Relaxed structures: amorphous SiO2/HfO2 with an oxide layer of 50% Ce and 50% Yb

Each slab has the added oxide between SiO2 below and HfO2 above. Learned potentials melted, quenched and relaxed it. DFT then relaxed only its middle, for up to 12 steps.

A slab (Ce4Hf24O110Si24Yb4), relaxed in r2SCAN:
166
Lattice="10.5 0 0 0 10.5 0 0 0 30" pbc="T T F"
O 9.739 0.756 5.491
O 1.187 9.284 5.621
O 9.006 8.667 5.819
O 8.738 3.546 5.918
O 8.251 6.157 5.903
Si 10.173 9.781 6.077
O 3.973 8.956 6.22
O 6.047 0.08 6.336
O 2.245 6.961 6.278
Si 9.345 2.083 6.402
O 5.645 2.652 6.428
O 3.972 4.904 6.427
O 6.487 8.022 6.489
Si 2.411 8.58 6.493
Si 8.047 7.609 6.616
Si 8.325 4.835 6.84
O 3.032 2.526 6.946
Si 5.438 9.182 6.896
Si 6.451 1.424 7.14
O 0.265 2.458 7.068
Si 4.377 3.445 7.059
Si 2.793 5.747 7.206
O 8.058 1.578 7.262
Si 1.647 2.975 7.7
O 1.712 4.614 7.678
O 6.914 4.845 7.686
O 10.213 9.863 7.698
O 9.506 5.06 7.952
O 2.159 9.079 8.029
O 8.411 7.379 8.225
O 3.34 6.514 8.519
O 5.422 9.258 8.539
O 4.755 3.789 8.62
O 0.404 7.352 8.622
Si 0.667 8.96 8.642
O 5.941 1.275 8.673
Si 9.608 6.411 8.851
O 1.731 2.239 9.13
Si 6.05 4.673 9.068
Si 6.048 10.396 9.508
O 5.519 6.053 9.778
Si 3.964 6.553 10.01
O 0.379 9.44 10.13
O 7.527 10.188 10.143
O 2.809 0.171 10.206
O 6.993 3.906 10.151
O 9.49 6.027 10.393
Si 2.11 1.602 10.568
O 3.811 8.08 10.628
O 5.14 10.461 10.82
O 3.224 5.462 10.943
Si 3.746 9.658 11.087
O 2.943 2.757 11.385
O 0.891 4.359 11.407
O 0.928 1.054 11.587
Si 0.274 10.059 11.602
Si 7.78 0.196 11.69
O 7.61 1.828 11.711
Si 7.418 3.463 11.661
Si 10.047 5.205 11.681
Si 2.489 4.307 11.851
O 8.809 4.229 12.106
O 9.258 10.228 12.081
O 0.936 8.91 12.579
O 3.502 9.934 12.646
O 6.281 3.763 12.753
O 10.427 6.332 12.779
O 6.729 10.109 12.766
O 2.773 4.556 13.387
Ce 5.268 1.288 13.487
Si 0.403 7.668 13.541
O 5.071 6.619 14.279
O 9.591 8.211 14.308
Yb 6.359 4.944 14.58
O 1.588 7.426 14.634
Ce 6.314 8.472 14.555
O 3.4 1.54 14.667
Ce 2.463 10.122 14.69
O 4.852 9.928 14.884
O 0.276 10.477 14.926
O 5.987 2.227 15.053
O 7.95 10.049 15.108
Yb 3.291 5.488 15.224
Si 9.462 9.598 15.236
O 7.603 6.513 15.281
O 5.051 4.531 16.072
Yb 4.313 2.505 16.488
O 2.641 3.719 16.583
O 2.358 9.383 16.712
Yb 1.016 7.561 16.799
O 6.45 8.449 16.771
O 9.618 8.904 16.759
Hf 8.158 7.252 17.027
O 2.504 6.187 17.097
O 9.841 6.12 17.402
O 4.153 0.806 18.137
Hf 2.625 4.586 18.364
O 7.291 6.159 18.443
Ce 6.17 9.942 18.38
O 8.081 0.698 18.479
O 0.865 0.593 18.609
O 4.523 3.341 18.582
O 0.782 3.364 18.606
O 0.874 8.549 18.74
O 8.1 8.573 18.741
Hf 2.627 9.938 18.68
O 7.915 3.633 18.814
O 4.311 8.731 18.754
Hf 9.791 4.67 18.96
Hf 9.683 9.985 18.975
Hf 6.015 4.719 19.188
O 4.181 5.768 19.177
O 1.229 5.684 19.413
O 6.098 0.947 20.076
Hf 0.923 2.023 20.146
Hf 4.316 1.985 20.133
Hf 7.915 2.04 20.115
Hf 4.488 7.413 20.249
O 2.704 0.747 20.319
O 9.44 6.144 20.294
Hf 0.725 7.326 20.309
Hf 7.773 7.275 20.269
O 9.634 0.895 20.43
O 2.659 3.315 20.568
O 6.158 8.631 20.612
O 6.101 3.367 20.692
O 9.699 3.389 20.665
O 6.166 6.08 20.658
O 2.614 8.278 20.659
O 9.641 8.683 20.691
O 0.868 2.176 22.323
O 4.393 2.176 22.325
O 7.881 2.174 22.328
O 0.883 7.426 22.321
O 4.403 7.428 22.318
O 7.893 7.425 22.323
O 0.886 4.702 22.521
O 4.391 4.703 22.522
O 7.887 4.704 22.527
O 0.884 9.954 22.514
O 4.389 9.955 22.512
O 7.887 9.955 22.521
Hf 2.636 3.595 22.805
Hf 6.139 3.59 22.814
Hf 9.633 3.589 22.812
Hf 2.638 8.845 22.798
Hf 6.139 8.841 22.802
Hf 9.635 8.84 22.805
Hf 0.88 0.927 23.906
Hf 4.385 0.926 23.907
Hf 7.883 0.927 23.914
Hf 0.889 6.179 23.907
Hf 4.394 6.181 23.906
Hf 7.892 6.181 23.913
O 2.628 2.225 24.273
O 6.133 2.223 24.291
O 9.627 2.224 24.289
O 2.64 5.039 24.33
O 6.138 5.035 24.338
O 9.642 5.033 24.335
O 2.644 7.479 24.27
O 6.144 7.477 24.282
O 9.64 7.476 24.284
O 2.634 10.286 24.324
O 6.131 10.28 24.329
O 9.636 10.281 24.331

A slab (Ce4Hf24O110Si24Yb4), relaxed in r2SCAN:
166
Lattice="10.5 0 0 0 10.5 0 0 0 29" pbc="T T F"
O 8.508 2.124 5.292
O 2.84 7.321 5.342
O 8 7.351 5.303
O 0.157 7.94 5.259
O 0.565 1.267 5.446
O 5.884 2.443 5.531
O 5.411 6.386 5.507
O 2.162 9.77 5.456
O 3.276 1.653 5.663
O 7.429 4.682 5.66
O 9.048 9.944 5.658
Si 1.643 8.293 5.839
Si 9.534 1 5.925
Si 9.2 8.319 5.909
Si 7.337 3.072 5.965
Si 6.974 6.236 5.978
Si 1.981 0.748 6.072
Si 3.934 6.487 6.201
O 3.195 5.057 6.426
Si 4.66 1.943 6.481
O 4.979 0.571 7.297
O 1.437 8.235 7.436
O 9.583 1.3 7.528
O 9.196 7.953 7.512
O 7.467 2.858 7.573
O 4.41 3.12 7.57
O 7.012 6.582 7.58
O 4.149 7.168 7.643
O 1.915 0.639 7.717
Si 3.121 4.091 7.714
O 1.792 3.168 7.846
O 7.395 0.229 8.143
Si 8.22 1.629 8.332
Si 5.835 0.018 8.55
Si 8.152 7.243 8.54
O 5.375 9.05 8.729
Si 1.863 1.843 8.809
Si 1.491 8.208 9.036
Si 4.411 7.836 9.074
O 3.323 4.863 9.153
O 8.966 6.105 9.354
O 0.949 6.792 9.642
O 2.997 8.363 9.607
O 3.175 1.559 9.681
O 7.54 8.171 9.716
O 0.611 9.417 9.661
O 5.645 0.945 9.878
O 8.441 1.908 9.886
O 0.733 1.912 9.972
O 5.22 7.11 10.277
Si 10.077 6.508 10.483
Si 4.423 1.615 10.675
Si 3.341 4.445 10.711
O 4.469 3.238 11.002
Si 6.635 7.692 10.986
O 1.883 3.863 11.174
O 9.688 7.922 11.219
Si 0.071 9.284 11.195
Si 8.774 1.477 11.413
Si 0.878 2.607 11.454
O 9.688 0.111 11.58
O 10.137 5.384 11.604
O 9.803 2.686 11.948
O 3.733 5.436 11.89
O 7.047 6.404 11.89
O 4.313 0.969 12.143
O 6.224 8.84 12.059
O 7.494 1.332 12.319
O 1.256 9.213 12.265
O 1.641 1.86 12.686
Yb 6.02 0.194 13.214
Ce 5.093 6.572 13.193
Ce 8.936 5.086 13.35
Ce 3.674 3.049 13.486
Yb 1.053 0.041 13.747
O 5.455 2.436 14.042
O 8.988 6.987 14.148
O 4.281 8.161 14.204
O 6.547 5.379 14.337
O 0.063 4.421 14.541
O 3.783 4.984 14.546
O 10.053 9.606 14.973
O 5.313 0.006 15.315
O 2.535 0.208 15.276
O 7.774 0.977 15.351
O 0.675 1.871 15.701
O 8.334 4.264 15.75
O 3.388 2.637 15.873
Si 7.005 5.19 15.892
Hf 9.116 7.744 15.919
Yb 6.02 1.891 16.098
Ce 4.034 9.044 16.148
Hf 9.368 0.519 16.24
Si 2.217 1.508 16.25
Hf 10.3 3.895 16.43
Hf 3.669 4.826 16.526
O 7.413 6.659 16.487
O 0.157 6.763 16.521
O 5.811 4.266 16.652
O 4.15 6.821 16.777
O 1.786 4.255 17.23
O 9.324 2.236 17.328
O 8.938 9.373 17.3
O 2.214 1.165 17.803
O 2.136 8.841 17.812
O 5.514 8.949 17.856
O 5.81 1.604 18.189
O 9.55 4.579 18.231
Hf 0.864 7.301 18.338
O 4.075 5.067 18.542
Hf 5.191 7.009 18.634
O 9.346 7.21 18.854
O 6.722 5.703 19.127
O 10.486 0.438 19.188
Yb 5.677 3.629 19.151
Hf 9.284 2.083 19.289
Hf 2.036 10.222 19.286
O 7.902 0.542 19.402
Hf 2.208 4.104 19.37
O 1.49 5.909 19.424
Hf 9.069 9.324 19.381
Hf 5.839 10.312 19.353
O 3.93 0.086 19.607
Hf 8.619 5.486 19.604
O 0.534 3.034 19.897
O 7.708 3.299 19.893
O 4.086 7.825 19.906
O 0.566 8.63 19.881
O 7.257 8.554 19.893
O 3.807 3.034 19.953
O 2.214 4.427 21.513
O 5.711 4.434 21.511
O 9.213 4.428 21.508
O 2.215 9.675 21.512
O 5.712 9.683 21.509
O 9.209 9.679 21.509
O 2.212 1.898 21.705
O 5.712 1.906 21.703
O 9.213 1.901 21.705
O 2.212 7.148 21.706
O 5.712 7.156 21.709
O 9.212 7.151 21.7
Hf 0.463 3.015 21.994
Hf 3.961 3.019 21.994
Hf 7.463 3.019 21.991
Hf 0.463 8.264 21.991
Hf 3.961 8.267 21.996
Hf 7.463 8.27 21.992
Hf 2.212 0.429 23.096
Hf 5.712 0.433 23.093
Hf 9.211 0.43 23.094
Hf 2.211 5.679 23.098
Hf 5.711 5.682 23.097
Hf 9.211 5.681 23.092
O 0.462 1.576 23.523
O 3.961 1.578 23.52
O 7.461 1.58 23.518
O 0.462 4.385 23.465
O 3.963 4.386 23.469
O 7.462 4.387 23.465
O 0.459 6.827 23.52
O 3.96 6.828 23.524
O 7.465 6.83 23.519
O 0.46 9.635 23.463
O 3.963 9.636 23.469
O 7.462 9.637 23.467

A slab (Ce4Hf24O110Si24Yb4), relaxed in r2SCAN:
166
Lattice="10.5 0 0 0 10.5 0 0 0 29" pbc="T T F"
O 2.934 7.616 5.067
O 2.021 5.082 5.22
O 2.283 10.496 5.435
O 10.009 3.853 5.586
O 4.697 5.555 5.625
O 1.854 2.555 5.84
O 7.084 4.106 5.841
Si 3.159 6.142 5.751
Si 2.674 8.983 5.949
Si 1.091 3.98 6.019
O 6.705 0.15 6.199
Si 2.622 1.268 6.419
O 4.266 1.364 6.406
Si 8.585 3.684 6.432
O 9.384 10.019 6.395
Si 6.032 5.204 6.515
O 4.204 9.258 6.526
Si 5.177 0.056 6.806
O 8.49 2.088 6.776
O 6.965 6.523 6.768
O 1.292 8.655 6.78
Si 8.154 0.487 6.927
O 9.471 7.399 6.999
Si 10.236 8.835 7.191
O 2.877 6.383 7.338
O 1.141 4.42 7.585
O 8.774 4.814 7.612
Si 8.352 6.4 7.631
O 2.164 1.002 7.978
O 5.543 4.683 7.989
Si 2.068 5.465 8.401
O 5.476 10.496 8.368
O 8.065 0.122 8.505
O 10.206 9.215 8.772
O 3.199 4.466 9.065
O 8.457 7.014 9.153
Si 4.775 4.452 9.392
Si 6.729 10.43 9.407
Si 1.914 1.181 9.567
O 1.347 6.222 9.632
Si 8.818 8.543 9.637
O 0.877 2.404 9.72
O 5.433 3.071 9.892
O 7.212 8.993 9.989
O 1.297 10.385 10.34
O 3.283 1.477 10.389
O 6.745 1.016 10.577
O 9.221 3.705 10.556
O 4.985 5.46 10.656
Si 10.276 2.586 10.898
O 9.498 8.861 11.065
O 9.695 1.068 11.238
Si 6.157 2.409 11.159
Si 1.542 6.47 11.249
Si 0.001 10.154 11.309
O 2.194 7.965 11.408
O 7.306 6.485 11.712
O 4.132 9.887 11.706
Si 3.739 0.983 11.869
O 2.691 5.502 11.907
O 7.034 3.377 12.1
Yb 8.804 5.037 12.123
Si 4.293 5.744 12.101
O 0.155 6.367 12.071
O 5.058 1.868 12.265
O 0.588 3.071 12.259
Si 3.369 8.591 12.343
O 4.506 7.388 12.378
O 0.497 9.682 12.754
O 2.676 1.207 13.033
Ce 6.866 7.823 13.051
O 4.868 5.062 13.447
Si 0.073 2.958 13.791
O 2.874 8.976 13.815
O 8.473 9.295 13.843
O 9.198 3.797 13.903
Yb 10.25 7.794 13.859
O 8.5 6.576 14.02
Hf 1.588 0.035 14.217
O 10.431 1.397 14.243
Ce 6.4 3.103 14.287
O 7.645 1.359 14.649
O 6.11 9.667 14.649
O 1.192 3.506 14.905
Si 7.624 10.252 14.852
O 4.506 2.743 15.042
O 6.024 7.129 15.071
O 0.91 6.457 15.211
O 0.534 9.195 15.328
Yb 4.543 5.691 15.613
O 1.812 0.906 16.02
Hf 2.868 2.571 16.099
O 6.494 4.496 16.076
Yb 7.835 6.329 16.109
O 3.636 7.622 16.196
Hf 5.267 8.758 16.288
Hf 0.589 4.866 16.386
O 8.16 10.079 16.391
Ce 9.846 1.332 16.549
O 4.475 0.01 16.669
O 3.015 4.543 16.674
O 9.184 4.644 16.743
O 9.471 7.542 16.753
Ce 1.499 8.05 16.826
O 6.796 8.043 17.397
O 0.81 2.983 17.596
O 8.431 2.189 17.688
O 1.226 6.052 17.849
O 3.57 2.332 17.918
O 4.928 6.032 18.011
Hf 8.673 8.771 17.992
O 10.104 10.219 17.998
Hf 7.626 3.971 18.129
O 2.169 9.572 18.307
O 7.601 5.946 18.448
Hf 3.767 0.289 18.462
Hf 4.025 4.354 18.556
O 5.775 3.332 18.756
O 5.064 9.131 19.037
Hf 6.176 7.073 19.328
O 10.442 8.062 19.273
Hf 0.763 2.87 19.639
O 2.424 4.372 19.742
Hf 0.701 9.988 19.737
O 2.147 1.085 19.819
Hf 0.927 6.38 19.769
O 7.596 8.648 19.812
O 10.296 4.572 20.038
O 2.762 7.479 19.974
O 4.754 0.97 20.111
O 10.092 1.194 20.142
O 7.826 3.722 20.123
O 4.908 4.935 20.642
Hf 5.999 3.018 20.779
Hf 5.953 9.875 20.772
O 6.991 1.282 21.032
O 7.441 6.282 21.138
O 5.462 7.742 21.389
O 1.935 9.551 21.388
O 1.57 2.907 21.513
O 1.789 6.166 21.527
O 9.946 9.526 21.511
Hf 3.146 0.914 21.65
Hf 8.752 0.772 21.802
O 4.194 2.733 21.802
Hf 3.089 4.527 21.827
Hf 8.785 4.594 21.767
O 9.831 6.385 21.765
Hf 3.377 7.951 21.836
O 9.441 2.69 22.006
O 4.373 9.875 22.074
Hf 8.448 7.894 22.172
O 7.445 9.688 22.17
O 6.876 4.107 22.547
Hf 6.003 5.971 22.626
O 4.007 6.118 22.888
Hf 0.753 9.624 23.1
Hf 0.577 2.739 23.207
Hf 0.692 6.277 23.226
O 1.965 0.956 23.312
O 9.961 0.774 23.494
O 1.958 4.382 23.535
O 9.982 4.565 23.547
O 2.046 8.002 23.466
O 7.278 7.098 23.578
O 10.019 8.035 23.651

A slab (Ce4Hf24O110Si24Yb4), relaxed in r2SCAN:
166
Lattice="10.5 0 0 0 10.5 0 0 0 30" pbc="T T F"
O 0.076 7.246 5.45
O 2.615 6.814 5.625
O 3.907 4.44 6.03
O 7.717 6.801 5.979
O 5.443 2.107 6.116
O 1.752 9.341 6.091
O 6.523 4.466 6.167
Si 1.427 7.761 6.201
O 3.986 0.092 6.276
O 5.176 6.732 6.268
Si 9.23 7.217 6.379
Si 3.738 6.014 6.458
O 6.92 10.473 6.462
Si 5.208 3.607 6.593
O 9.103 8.836 6.564
Si 6.545 5.991 6.735
Si 5.449 0.635 6.796
Si 2.524 10.424 7.023
O 1.488 1.186 7.249
Si 8.323 10.082 7.232
O 9.348 0.839 7.434
O 9.539 5.99 7.423
O 10.342 3.313 7.463
O 1.266 7.563 7.818
Si 0.108 1.765 7.944
O 3.376 6.123 8.043
O 5.057 3.62 8.21
Si 10.142 4.735 8.243
O 5.37 0.556 8.415
O 6.45 5.825 8.385
O 2.964 9.984 8.542
O 7.96 9.428 8.659
Si 2.001 6.512 8.814
O 1.083 5.178 8.854
Si 5.653 4.68 9.273
Si 4.172 0.146 9.421
O 0.421 1.662 9.529
O 9.157 4.609 9.528
O 9.116 7.272 9.968
O 3.15 1.319 10.087
Si 8.067 8.571 10.066
O 2.229 7.402 10.201
O 6.582 3.758 10.291
O 4.601 5.371 10.287
Si 1.58 1.037 10.48
O 6.74 7.882 10.543
O 4.72 9.708 10.53
Si 9.101 5.794 10.64
O 1.221 9.947 10.686
Si 1.851 8.58 11.286
O 8.653 9.479 11.309
O 10.417 5.599 11.576
O 7.864 5.515 11.665
Yb 5.16 8.116 11.748
Si 6.962 4.17 11.82
O 1.407 1.818 11.922
O 3.228 3.831 11.883
Si 4.243 5.091 11.87
O 0.751 7.947 12.306
O 3.028 9.123 12.298
O 3.904 6.503 12.476
O 5.601 4.537 12.614
Si 2.671 2.552 12.665
O 7.737 3.162 12.812
O 3.71 1.316 12.921
Si 0.275 6.473 12.879
O 5.416 9.719 13.215
Si 3.873 10.225 13.215
Ce 9.297 9.394 13.327
O 9.126 1.165 13.62
O 9.44 6.945 13.715
O 1.341 5.709 13.771
Si 8.048 2.271 14.149
O 2.049 3.039 14.066
O 0.687 9.923 14.379
Yb 0.48 1.617 14.681
O 3.446 9.902 14.748
O 6.732 1.791 14.944
O 9.006 3.184 15.172
O 5.563 7.599 15.231
O 8.194 9.564 15.163
Ce 8.403 5.537 15.326
Hf 1.878 4.764 15.433
Yb 5.831 9.709 15.481
O 3.856 4.425 15.802
O 6.44 4.933 15.873
Ce 1.999 8.759 15.925
O 0.004 5.64 16.081
O 2.752 6.71 16.076
Yb 5.408 2.992 16.223
O 0.994 3.179 16.316
Hf 4.822 6.239 16.297
O 10.325 0.817 16.484
O 4.462 1.143 16.491
O 8.352 6.963 16.866
Hf 8.966 9.899 17.067
O 0.134 8.419 17.208
O 3.826 9.239 17.177
O 6.882 9.325 17.315
Hf 10.011 2.631 17.518
Si 3.837 0.292 17.706
Hf 10.232 6.482 17.875
O 8.606 1.191 18.126
O 9.025 4.314 18.055
O 2.318 0.557 18.244
O 5.537 6.521 18.169
O 5.332 3.353 18.362
O 1.326 5.473 18.541
Hf 7.337 7.798 18.555
O 4.881 0.505 18.951
O 8.658 9.311 19.038
O 0.564 2.632 19.217
O 8.773 6.522 19.319
Hf 8.44 4.563 20.012
O 3.767 7.959 19.968
Hf 8.47 0.684 20.086
Hf 1.699 1.051 20.108
O 7.702 2.651 20.091
Hf 1.623 4.306 20.076
Ce 5.285 2.645 20.196
O 2.926 2.667 20.223
Hf 4.904 6.417 20.157
O 6.308 7.967 20.25
Hf 4.917 9.499 20.317
O 10.363 0.318 20.679
O 6.561 5.057 20.669
O 3.405 5.151 20.688
O 6.68 0.1 20.782
O 10.285 4.739 20.782
O 3.211 10.453 20.842
O 1.525 1.345 22.388
O 5.016 1.345 22.387
O 8.522 1.341 22.385
O 1.529 6.593 22.369
O 5.012 6.593 22.37
O 8.522 6.587 22.367
O 1.524 4.063 22.581
O 5.024 4.064 22.581
O 8.523 4.058 22.571
O 1.526 9.317 22.571
O 5.022 9.318 22.571
O 8.524 9.313 22.564
Hf 3.273 5.18 22.859
Hf 6.774 5.175 22.855
Hf 10.274 5.174 22.854
Hf 3.274 10.436 22.868
Hf 6.774 10.431 22.863
Hf 10.275 10.43 22.864
Hf 1.523 2.594 23.975
Hf 5.023 2.594 23.974
Hf 8.524 2.591 23.971
Hf 1.526 7.84 23.955
Hf 5.022 7.842 23.956
Hf 8.524 7.839 23.95
O 6.774 1.295 24.341
O 10.273 1.293 24.343
O 3.272 6.548 24.334
O 6.772 6.546 24.321
O 10.275 6.543 24.322
O 3.273 1.298 24.35
O 3.274 3.743 24.394
O 6.777 3.74 24.393
O 10.27 3.739 24.392
O 3.274 8.991 24.387
O 6.776 8.986 24.382
O 10.272 8.984 24.38

A slab (Ce4Hf24O110Si24Yb4), relaxed in r2SCAN:
166
Lattice="10.5 0 0 0 10.5 0 0 0 29" pbc="T T F"
O 3.533 9.895 5.035
O 1.272 0.677 5.123
O 3.287 2.171 5.09
O 3.229 7.18 5.384
O 9.991 2.781 5.477
Si 2.821 0.724 5.638
O 2.45 4.68 5.601
O 9.232 0.253 5.827
O 5.011 3.895 5.778
Si 0.002 1.269 5.884
O 7.404 2.807 5.934
Si 3.462 3.5 5.997
Si 3.416 8.642 6.065
Si 2.376 6.126 6.295
Si 8.826 3.444 6.405
O 8.62 5.064 6.504
O 0.836 6.633 6.457
Si 6.089 3.212 6.782
O 1.993 8.897 6.861
O 4.726 8.61 6.998
O 7.237 9.408 6.952
Si 8.752 9.887 7.126
O 3.221 0.674 7.244
O 6.768 6.92 7.198
O 9.786 8.64 7.299
O 0.48 1.343 7.444
Si 0.744 7.982 7.388
O 5.498 1.942 7.604
O 3.233 3.182 7.597
Si 7.53 5.58 7.62
Si 6.188 8.374 7.616
O 6.457 4.384 7.833
O 3.021 6.167 7.81
O 9.069 2.975 7.947
Si 3.953 1.817 8.146
O 8.807 0.345 8.445
Si 9.789 1.639 8.504
O 8.54 5.905 8.895
O 0.562 7.343 8.896
O 6.039 8.755 9.191
Si 3.536 5.974 9.358
Si 9.691 6.834 9.625
O 3.756 1.81 9.694
O 4.716 4.926 9.759
O 3.995 7.405 9.858
O 10.045 1.857 10.081
O 2.29 5.511 10.255
O 8.893 8.064 10.277
Si 4.827 8.71 10.29
O 3.679 9.838 10.515
O 6.894 3.715 10.832
O 10.217 5.747 10.765
Yb 8.946 3.807 11.099
Si 5.602 4.619 11.122
Yb 2.671 2.371 11.283
O 0.965 3.616 11.325
Si 1.21 5.2 11.378
Si 10.195 1.066 11.584
O 9.193 10.305 11.604
O 1.265 0.814 11.832
O 5.41 8.729 11.814
Si 9.268 8.698 11.753
O 6.013 5.939 11.919
O 4.454 3.819 12.116
O 0.229 8.227 12.178
O 9.457 2.18 12.512
Ce 3.378 9.821 12.665
O 1.41 5.681 12.887
O 8.298 7.977 12.876
O 3.81 1.608 13.006
O 9.026 4.752 12.951
Yb 6.212 7.45 13.227
O 2.892 7.973 13.295
Si 4.453 2.996 13.549
Yb 10.123 6.646 13.466
O 5.892 3.054 14.288
Ce 9.421 3.352 14.512
O 4.611 9.809 14.543
O 3.387 3.591 14.616
O 4.941 6.684 14.78
Ce 2.981 6.834 15.057
O 0.893 2.922 15.207
O 0.667 7.335 15.216
O 9.338 5.353 15.439
O 7.943 2.2 15.683
Si 6.413 2.772 15.819
Si 2.356 3.185 15.838
Hf 4.478 10.239 16.41
O 5.584 1.538 16.51
O 8.341 8.102 16.504
Hf 9.8 6.833 16.564
O 3.043 8.586 16.593
O 2.808 1.877 16.731
O 2.408 4.624 16.654
O 6.534 4.023 16.848
O 5.998 9.542 17.454
O 0.826 6.725 18.032
Ce 7.374 1.402 18.266
O 8.728 6.314 18.309
O 6.223 6.551 18.342
Hf 7.411 8.325 18.264
O 0.971 10.176 18.27
O 3.499 10.285 18.314
O 8.681 3.279 18.37
O 8.609 10.088 18.361
O 1.183 3.175 18.517
Hf 2.191 8.48 18.465
Hf 2.024 5.056 18.579
O 3.329 6.641 18.558
Hf 2.087 1.341 18.669
Hf 7.205 4.782 18.663
O 5.773 3.092 19.16
O 6.266 0.739 19.808
Hf 4.868 6.857 19.824
Hf 10.001 10.134 19.811
Hf 10.031 3.149 19.861
Hf 9.951 6.688 19.891
O 5.907 8.514 19.909
Hf 4.711 10.165 19.914
O 0.633 8.363 19.951
O 0.622 1.357 20.094
O 3.448 4.497 20.113
O 0.636 5.036 20.066
O 8.586 8.31 20.207
O 3.388 1.394 20.276
O 8.698 1.467 20.285
Si 4.914 3.754 20.327
O 3.352 8.483 20.251
O 8.564 4.875 20.356
O 5.867 5.101 20.423
O 4.508 3.177 21.924
O 9.761 3.171 21.94
O 4.51 6.678 21.92
O 9.761 6.674 21.941
O 4.508 10.18 21.923
O 9.759 10.17 21.938
O 1.983 3.177 22.122
O 7.235 3.18 22.129
O 1.98 6.677 22.117
O 7.237 6.681 22.129
O 1.981 10.174 22.119
O 7.233 10.183 22.13
Hf 3.1 1.426 22.405
Hf 8.351 1.43 22.424
Hf 3.099 4.929 22.404
Hf 8.352 4.929 22.425
Hf 3.099 8.427 22.402
Hf 8.351 8.432 22.423
Hf 0.52 3.173 23.519
Hf 5.761 3.181 23.512
Hf 0.519 6.674 23.519
Hf 5.761 6.681 23.509
Hf 0.519 10.172 23.517
Hf 5.76 10.182 23.512
O 1.67 1.423 23.936
O 4.47 1.433 23.88
O 6.911 1.433 23.947
O 9.728 1.423 23.893
O 1.667 4.928 23.937
O 4.468 4.934 23.878
O 6.908 4.931 23.942
O 9.724 4.922 23.898
O 1.668 8.421 23.937
O 4.468 8.431 23.876
O 6.908 8.433 23.942
O 9.724 8.43 23.896
